Relaxed structures: amorphous In50Zn44Zr6 oxide

A learned potential made each cell by melting and quenching, and DFT then relaxed it at 0 K.

A cell of the glass, with its volume free (In22O58Zn19Zr3), relaxed in r2SCAN+rVV10:
102
Lattice="10.8926 0 0 0 10.8926 0 0 0 10.8926" pbc="T T T"
O 6.098 4.967 0.074
O 8.702 0.181 0.598
In 4.677 0.294 0.697
O 6.144 2.015 0.719
Zn 5.294 6.691 0.677
O 0.983 3.647 0.815
O 0.422 8.74 0.76
O 0.332 0.718 0.863
O 3.359 6.622 0.886
In 8.062 4.661 1.262
Zn 1.726 5.429 1.323
Zr 4.893 3.536 1.383
O 6.366 10.257 1.518
O 8.966 2.71 1.677
O 8.659 8.35 1.693
O 3.176 9.836 1.666
In 10.062 10.035 1.912
Zr 7.546 1.278 2.03
O 3.841 1.72 2.058
In 0.131 2.414 2.244
O 5.416 7.351 2.538
O 6.456 4.369 2.565
O 9.419 5.362 2.619
In 3.186 7.911 2.644
O 3.75 4.228 2.938
O 1.379 6.628 2.871
In 6.922 8.792 2.924
Zn 2.709 0.366 3.02
In 9.906 7.246 3.176
O 8.511 0.013 3.473
O 0.934 0.934 3.58
O 6.349 1.654 3.613
O 10.775 9.115 3.641
O 0.644 3.679 3.821
In 5.276 5.553 3.824
Zn 4.563 2.382 3.904
Zn 2.217 4.956 4.05
Zn 10.015 4.717 4.373
O 8.179 7.953 4.385
O 3.493 6.563 4.467
O 2.601 9.305 4.469
O 5.858 9.652 4.616
Zn 1.433 7.532 4.885
Zn 9.31 9.566 4.921
Zn 0.895 10.397 4.879
O 3.313 1.319 4.982
Zn 1.432 2.368 5.097
O 10.669 6.501 5.107
In 7.019 0.586 5.234
O 5.2 3.729 5.258
O 6.019 6.218 5.689
In 4.082 10.21 5.751
O 2.368 4.086 5.892
O 8.907 4.504 5.917
In 6.839 8.166 6.027
In 6.912 4.181 6.269
O 0.206 1.695 6.436
Zn 3.834 2.877 6.398
O 10.89 9.563 6.362
O 8.035 9.977 6.395
In 4.09 6.636 6.537
O 7.717 2.125 6.666
O 2.068 7.161 6.717
O 5.48 0.532 6.82
Zn 9.902 6.324 6.895
O 4.92 8.505 7.074
In 9.659 2.961 7.181
Zn 1.701 5.22 7.315
O 8.217 7.284 7.372
O 2.713 10.633 7.4
O 10.812 4.74 7.842
In 1.503 8.873 7.786
Zn 1.281 1.001 7.871
In 9.36 9.222 7.93
Zn 7.008 0.734 7.991
O 4.154 2.601 8.223
O 6.608 4.858 8.204
O 3.527 5.673 8.375
O 10.768 7.665 8.382
Zn 4.178 0.701 8.506
O 8.466 0.02 8.952
Zn 4.723 8.826 9.005
O 0.313 10.458 9.113
In 4.898 4.26 9.175
In 7.484 6.471 9.212
O 0.827 2.255 9.324
O 9.208 2.759 9.3
O 2.81 8.613 9.491
O 5.589 10.545 9.636
O 8.605 8.301 9.767
In 10.745 4.212 9.895
Zn 2.733 6.688 9.907
Zr 9.983 1.017 10.005
O 5.99 7.759 10.09
O 3.085 0.703 10.265
O 0.984 5.955 10.413
O 9.03 5.565 10.468
In 10.335 7.376 10.472
Zn 2.281 2.473 10.59
In 7.325 9.622 10.605
O 3.625 3.842 10.772
In 1.796 10.03 10.827

A cell of the glass, with its volume free (In22O57Zn20Zr2), relaxed in r2SCAN+rVV10:
101
Lattice="10.8569 0 0 0 10.8569 0 0 0 10.8569" pbc="T T T"
O 8.204 2.602 0.113
Zn 10.788 9.065 0.15
O 6.853 10.694 0.339
O 10.069 0.142 0.399
In 4.921 9.452 0.357
O 4.915 2.731 0.577
In 7.759 6.619 0.618
O 1.735 1.724 0.701
In 4.547 4.821 0.847
O 4.106 6.963 1.031
O 2.344 4.665 1.061
Zn 9.52 3.715 1.209
O 3.219 10.211 1.306
In 6.827 1.763 1.424
Zn 8.5 10.369 1.393
O 0.809 8.055 1.589
In 3.539 1.415 1.693
O 9.26 5.58 1.73
Zn 0.239 1.104 1.769
In 2.19 6.566 1.948
Zn 10.176 7.238 2.517
O 9.145 8.919 2.537
Zn 1.587 3.608 2.574
O 7.026 6.714 2.672
O 5.658 9.244 2.745
Zn 2.088 9.487 2.726
O 10.602 2.857 2.777
O 7.233 3.454 2.838
O 8.245 0.723 2.91
O 5.317 1.398 2.907
O 4.524 4.963 2.916
In 4.958 7.226 2.991
Zn 7.39 8.563 3.267
O 0.602 10.855 3.333
O 2.789 2.392 3.456
O 2.863 7.801 3.478
Zn 5.375 3.301 3.582
O 1.677 5.23 3.715
In 8.157 5.207 3.727
Zn 7.675 2.042 4.276
O 9.946 6.538 4.306
O 3.255 10.25 4.302
In 9.621 10.226 4.255
In 5.321 10.667 4.339
Zn 2.16 0.874 4.477
In 3.564 5.156 4.826
Zr 10.496 2.438 4.855
O 8.835 3.608 5.024
O 4.863 6.879 5.063
O 7.817 9.151 5.06
O 5.417 4.056 5.372
O 9.187 1.057 5.503
In 0.68 5.788 5.526
In 3.212 8.422 5.531
O 6.39 1.274 5.56
O 7.789 5.918 5.768
O 0.982 1.246 5.93
O 10.557 9.205 5.894
In 9.09 7.668 5.99
O 4.996 9.457 6.1
O 2.42 6.607 6.215
O 0.27 3.775 6.292
Zn 5.982 5.813 6.327
O 2.923 4.051 6.45
Zn 5.132 2.617 6.576
Zn 6.683 8.958 6.725
O 3.665 1.352 6.964
In 9.048 4.523 7.01
In 7.725 1.036 7.236
O 10.287 6.326 7.179
Zr 2.048 2.474 7.285
O 2.402 9.384 7.267
In 0.431 10.289 7.536
Zn 3.197 5.515 7.808
O 7.997 8.098 7.823
In 4.265 10.348 7.947
O 5.095 5.785 8.003
O 8.699 2.696 8.063
O 6.465 10.449 8.125
O 5.943 2.568 8.373
O 9.225 10.81 8.469
O 0.896 1.274 8.636
Zn 9.376 6.933 8.821
O 8.367 5.316 8.853
O 2.845 3.342 9.028
Zn 2.331 8.103 8.956
O 2.043 6.202 9.227
O 4.222 8.586 9.316
Zn 5.446 7.015 9.353
Zn 4.42 2.246 9.535
In 7.205 3.765 9.471
O 1.074 9.492 9.541
In 7.807 9.5 9.495
In 9.879 1.668 9.66
O 3.942 0.405 9.822
In 1.438 4.412 10.073
Zn 1.996 0.309 10.192
O 10.534 3.548 10.402
O 9.227 7.976 10.438
O 6.525 8.087 10.579
O 6.318 5.243 10.725

A cell of the glass, with its volume free (In22O58Zn19Zr3), relaxed in r2SCAN+rVV10:
102
Lattice="10.8803 0 0 0 10.8803 0 0 0 10.8803" pbc="T T T"
Zn 1.133 4.378 0.021
O 5.376 8.724 0
Zn 1.057 9.145 0.035
O 2.548 2.98 0.148
O 6.059 4.307 0.05
In 3.668 7.517 0.112
In 6.585 2.238 0.173
O 10.16 8.261 0.201
O 1.464 0.238 0.274
O 9.733 0.25 0.6
Zn 3.193 1.073 0.891
In 4.123 4.194 0.889
O 8.635 5.872 1.011
O 4.925 6.291 1.325
Zn 6.773 5.727 1.372
O 2.154 8.187 1.484
In 9.528 3.856 1.615
O 7.832 9.125 1.66
Zn 9.12 7.649 1.82
O 7.962 2.247 1.865
O 0.593 4.935 1.926
Zn 5.904 9.25 1.858
O 4.255 10.489 1.924
O 5.314 2.597 1.958
In 0.418 0.51 2.096
Zn 8.171 0.223 2.17
Zn 1.168 6.732 2.364
O 2.59 1.678 2.744
O 10.858 2.452 2.735
O 3.228 4.594 2.757
In 3.075 9.172 3.162
Zr 1.711 3.462 3.29
In 4.659 1.119 3.394
In 4.397 6.211 3.358
O 10.341 7.509 3.405
O 5.014 8.229 3.367
O 9.63 0.049 3.477
In 6.893 3.228 3.514
O 6.376 5.34 3.473
O 8.851 4.197 3.557
O 1.353 10.248 3.602
O 6.546 10.742 3.733
O 2.443 7.187 3.889
Zn 9.831 1.939 4.294
In 9.779 5.721 4.487
In 10.513 9.327 4.526
O 5.346 2.515 4.794
O 0.712 4.818 4.825
Zn 5.739 9.265 4.819
O 3.975 10.519 4.972
O 8.123 2.14 5.079
O 2.33 2.805 5.144
Zn 7.691 0.21 5.255
O 4.332 5.505 5.448
In 2.107 0.597 5.468
In 6.465 5.963 5.532
In 2.245 6.103 5.612
O 8.415 6.642 5.624
O 0.132 1.42 5.805
O 8.974 9.774 6.003
In 4.17 3.455 6.227
O 6.17 7.996 6.237
O 0.987 9.726 6.157
In 0.709 3.259 6.716
Zn 4.909 0.277 6.845
O 6.598 4.269 6.772
O 6.77 0.871 7.012
Zn 10.29 0.038 7.082
O 3.45 1.504 7.09
Zr 7.93 2.692 7.085
O 9.62 3.792 7.099
O 2.165 4.653 7.123
O 2.776 7.377 7.157
In 8.385 8.049 7.16
Zn 4.597 8.096 7.477
O 10.323 7.507 7.805
In 1.197 8.625 7.92
O 4.873 9.815 8.185
O 9.208 1.255 8.293
O 4.346 3.927 8.387
Zn 7.554 0.128 8.615
O 1.087 2.246 8.599
In 3.022 5.734 8.627
O 0.186 10.25 8.819
In 6.261 4.878 8.885
O 7.747 6.467 8.891
O 4.966 6.674 8.89
O 7.93 9.124 8.944
In 3.138 2.282 9.053
O 7.617 3.217 9.128
Zn 9.573 3.85 9.138
O 0.065 5.18 9.504
Zn 6.504 7.878 9.572
O 2.249 8.272 9.646
In 9.704 6.763 9.719
Zr 10.738 1.094 9.838
Zn 5.176 10.442 9.982
O 4.532 1.34 10.282
O 7.038 0.29 10.497
O 2.8 5.588 10.647
O 10.239 2.928 10.764
Zn 8.627 9.67 10.762

A cell of the glass, with its volume free (In22O58Zn19Zr3), relaxed in r2SCAN+rVV10:
102
Lattice="10.9641 0 0 0 10.9641 0 0 0 10.9641" pbc="T T T"
O 6.132 1.6 0.012
O 7.166 4.588 0.069
Zn 4.224 0.887 0.325
O 8.236 9.897 0.259
Zn 9.113 4.663 0.588
Zn 9.211 0.559 0.872
In 3.165 4.045 0.931
In 1.668 7.452 0.874
O 8.839 6.643 0.984
O 0.066 8.818 1.021
O 6.18 7.945 1.076
O 4.948 10.189 1.134
Zn 0.521 2.467 1.315
In 6.471 5.957 1.518
O 4.045 2.271 1.672
O 4.557 5.239 1.837
O 10.04 3.663 1.913
In 7.092 9.534 2.08
O 10.534 0.953 2.183
In 6.042 2.045 2.194
O 7.63 0.624 2.263
O 2.9 8.373 2.269
Zn 0.666 10.29 2.28
O 2.399 0.289 2.61
O 1.782 3.426 2.607
Zn 9.742 7.273 2.61
O 0.689 6.568 2.691
O 7.435 3.324 2.875
Zr 3.932 9.984 2.941
O 8.565 8.691 3.322
In 8.963 1.937 3.383
In 0.071 4.63 3.51
Zr 2.962 2.135 3.643
O 6.464 6.157 3.609
O 4.846 0.866 3.757
Zn 4.555 5.364 3.755
O 5.773 9.19 3.836
Zn 7.731 4.742 4.116
O 9.339 5.94 4.103
In 1.748 7.813 4.055
O 0.381 9.517 4.063
O 4.175 3.545 4.378
Zn 7.349 7.657 4.531
O 3.478 6.662 4.733
O 9.806 3.179 4.779
O 3.098 9.485 4.812
Zn 9.462 9.779 4.754
Zn 6.199 10.906 4.856
O 8.081 0.473 4.951
O 1.68 1.562 5.149
O 1.263 4.487 5.233
O 6.689 4 5.684
Zn 10.072 6.836 5.714
In 1.422 10.535 5.688
In 4.518 8.258 5.762
O 0.96 7.493 6.028
Zn 4.803 3.1 6.142
O 8.835 8.379 6.129
In 0.385 2.877 6.217
O 6.332 7.243 6.263
In 2.351 5.782 6.365
O 10.416 10.76 6.42
O 5.68 9.961 6.531
Zn 5.818 5.484 6.758
In 8.35 4.057 6.895
In 8.474 0.82 6.951
O 9.833 5.418 6.971
O 4.074 4.759 7.147
O 3.982 1.813 7.247
O 9.553 2.488 7.412
O 3.687 7.482 7.532
O 2.352 10.09 7.494
In 7.141 8.622 7.643
Zn 10.05 9.246 7.564
In 4.343 10.844 7.901
O 6.828 1.611 8.185
O 1.013 3.026 8.2
O 6.884 4.696 8.288
In 1.888 8.233 8.332
O 8.41 10.173 8.276
O 1.68 5.956 8.39
Zn 9.995 6.282 8.628
In 2.791 2.341 8.945
O 10.808 8.135 8.955
In 3.709 5.76 9.084
O 8.249 7.416 9.07
O 5.779 9.667 9.229
Zn 10.237 2.686 9.264
In 6.22 3.178 9.6
O 3.415 0.512 9.678
Zn 7.119 6.037 9.679
In 7.334 0.282 9.791
Zn 1.004 4.648 9.762
O 10.035 4.677 9.813
O 4.17 3.772 9.858
O 5.305 6.75 9.906
O 9.107 1.535 10.231
O 2.861 8.345 10.265
In 9.414 8.283 10.69
Zr 4.829 8.597 10.655
O 1.621 2.929 10.775
O 2.244 5.684 10.949

A cell of the glass, with its volume free (In22O57Zn20Zr2), relaxed in r2SCAN+rVV10:
101
Lattice="10.8577 0 0 0 10.8577 0 0 0 10.8577" pbc="T T T"
O 1.963 1.678 0.098
O 4.215 3.627 0.15
O 9.81 1.004 0.392
O 6.787 1.456 0.419
Zn 5.851 10.463 0.53
Zn 8.709 4.437 0.668
O 6.795 4.74 0.897
In 0.858 6.024 1.03
In 6.63 7.038 0.952
Zn 2.441 3.366 1.103
Zn 9.452 8.787 1.407
In 2.694 0.411 1.576
In 5.665 3.014 1.597
O 3.018 9.195 1.622
In 8.389 1.223 1.887
O 10.071 4.825 2.01
O 10.847 7.684 2.101
O 5.074 7.164 2.259
O 8.109 7.533 2.267
O 6.242 10.149 2.407
O 4.278 1.508 2.586
Zn 4.707 8.931 2.735
O 9.055 10.232 2.688
O 1.872 3.02 2.835
O 2.128 6.308 2.927
O 7.062 2.528 3.101
In 1.673 8.432 3.068
O 4.834 4.295 3.157
Zn 3.984 6.038 3.321
O 1.396 10.656 3.289
In 9.532 6.387 3.43
O 9.613 1.963 3.509
Zn 7.659 9.093 3.477
In 0.089 3.532 3.693
Zn 10.427 0.207 3.849
Zn 5.45 0.432 3.872
In 3.525 2.957 4.06
Zn 6.514 4.353 4.144
O 4.126 9.775 4.393
O 7.934 5.481 4.517
Zn 8.046 2.148 4.813
O 0.069 5.319 4.783
O 9.403 7.955 4.843
Zn 2.538 10.673 5.021
O 1.55 8.252 5.122
O 6.712 8.726 5.106
Zn 1.881 6.276 5.276
O 6.574 0.916 5.414
O 3.981 6.581 5.405
O 0.638 2.572 5.542
O 3.594 1.525 5.583
Zn 4.774 8.375 5.629
O 2.905 4.171 5.695
O 9.353 10.74 5.664
O 5.687 3.752 5.907
In 7.835 7.079 5.929
In 10.693 9.03 6.025
O 1.122 10.793 6.33
O 8.817 3.11 6.356
Zn 5.358 1.918 6.625
In 7.297 10.198 6.628
In 10.596 4.692 6.806
In 10.1 1.469 6.891
Zr 2.208 2.578 6.882
Zr 4.462 5.119 6.878
O 6.22 6.235 6.938
Zn 7.528 4.444 7.114
O 1.449 5.954 7.255
O 8.994 5.858 7.401
O 5.278 9.289 7.374
O 7.909 8.459 7.701
O 0.481 3.114 8.028
O 8.257 0.638 8.149
O 2.867 1.011 8.141
O 10.83 8.714 8.135
O 3.395 3.688 8.228
In 1.53 10.304 8.326
O 5.517 1.242 8.446
O 6.407 3.781 8.522
In 5.962 7.686 8.589
Zn 4.427 10.363 8.714
O 0.014 0.73 8.802
O 4.533 6.02 8.86
In 1.419 7.208 8.874
In 9.088 7.298 9.048
O 2.805 8.887 9.042
In 7.341 2.145 9.313
In 3.878 2.034 9.662
In 9.351 10.544 9.673
Zn 3.055 4.992 9.789
Zn 6 4.967 9.909
O 7.268 6.534 9.856
O 9.005 3.348 10.007
In 0.116 2.534 10.117
O 10.668 6.594 10.104
O 8.704 8.881 10.528
O 5.552 8.586 10.561
O 4.163 0.169 10.656
O 1.314 4.279 10.71
O 2.517 6.689 10.683
Zn 3.61 8.283 10.835

A cell of the glass, with its volume free (In22O58Zn19Zr3), relaxed in r2SCAN+rVV10:
102
Lattice="11.0072 0 0 0 11.0072 0 0 0 11.0072" pbc="T T T"
Zr 4.829 8.407 0.235
O 6.992 8.293 0.251
In 1.982 10.759 0.267
O 8.579 2.596 0.435
Zn 0.058 8.553 0.538
In 3.358 2.737 0.718
O 7.121 5.136 0.755
Zn 2.339 6.061 0.759
O 0.073 1.436 1.084
Zn 0.545 3.378 1.113
O 4.196 6.614 1.085
O 9.663 7.472 1.132
O 7.998 10.551 1.26
O 5.238 3.212 1.42
O 2.256 4.248 1.708
Zn 8.21 8.5 1.737
O 5.081 9.77 1.658
Zn 8.483 4.349 1.837
O 0.974 9.793 1.838
O 2.871 1 1.904
In 9.148 1.15 1.93
In 5.395 5.221 1.978
O 10.396 4.51 2.088
O 1.532 6.845 2.446
Zn 1.139 0.716 2.848
In 10.42 6.507 2.808
Zn 6.668 10.178 2.778
Zn 4.147 0.05 3.004
O 8.379 2.81 3.117
Zn 1.997 5.263 3.459
In 1.56 8.679 3.498
O 8.651 5.629 3.646
O 7.563 8.55 3.639
O 8.974 0.222 3.853
O 0.655 2.361 3.906
O 5.827 5.743 3.865
O 3.499 9.414 3.945
O 5.91 0.493 3.953
O 10.573 8.168 4.104
In 10.046 3.828 4.164
O 0.983 10.594 4.535
In 7.606 1.722 4.741
O 0.33 5.416 4.701
Zn 9.188 9.406 4.662
O 3.216 4.658 4.807
Zr 7.488 6.724 4.891
Zn 4.731 8.466 4.935
O 3.223 1.025 5.042
Zn 10.518 0.771 5.079
In 2.259 2.807 5.144
O 9.521 2.439 5.642
In 5.339 4.723 5.644
O 2 7.756 5.554
O 6.008 2.78 5.735
In 2.509 10.078 5.915
In 5.047 0.779 5.957
In 10.976 7.212 6.038
O 5.722 7.336 5.993
O 8.892 7.543 6.121
O 7.361 5.202 6.265
O 9.816 10.428 6.374
O 4.585 9.798 6.513
In 2.635 5.943 6.637
O 7.077 0.739 6.659
O 1.445 3.415 6.937
Zn 10.561 2.81 7.225
O 4.163 4.788 7.329
Zn 8.202 10.475 7.406
O 0.86 6.102 7.718
O 4.357 1.704 7.809
In 6.604 2.362 7.91
In 5.361 8.315 7.936
O 1.926 10.03 7.861
Zn 7.984 4.847 8.009
O 3.348 7.482 8.047
O 10.786 8.338 8.045
Zn 8.91 7.818 8.09
O 8.877 3.112 8.29
O 7.433 8.988 8.345
In 10.884 10.51 8.25
O 0.425 1.523 8.504
In 2.47 2.646 8.6
Zr 1.762 8.237 8.968
O 6.396 4.096 9.066
O 9.019 0.145 9.249
Zn 4.667 5.204 9.158
O 8.864 6.16 9.173
Zn 4.543 0.463 9.293
In 10.863 5.551 9.478
O 5.548 6.884 9.565
O 5.269 9.757 9.624
O 6.372 1.274 9.826
In 9.885 2.054 9.898
O 3.344 4.006 9.986
O 0.522 9.769 10.141
O 2.961 1.248 10.198
O 0.259 3.699 10.186
In 7.318 10.285 10.233
Zn 7.338 6.566 10.403
O 1.085 6.873 10.511
O 2.954 8.909 10.605
In 6.652 3.087 10.896
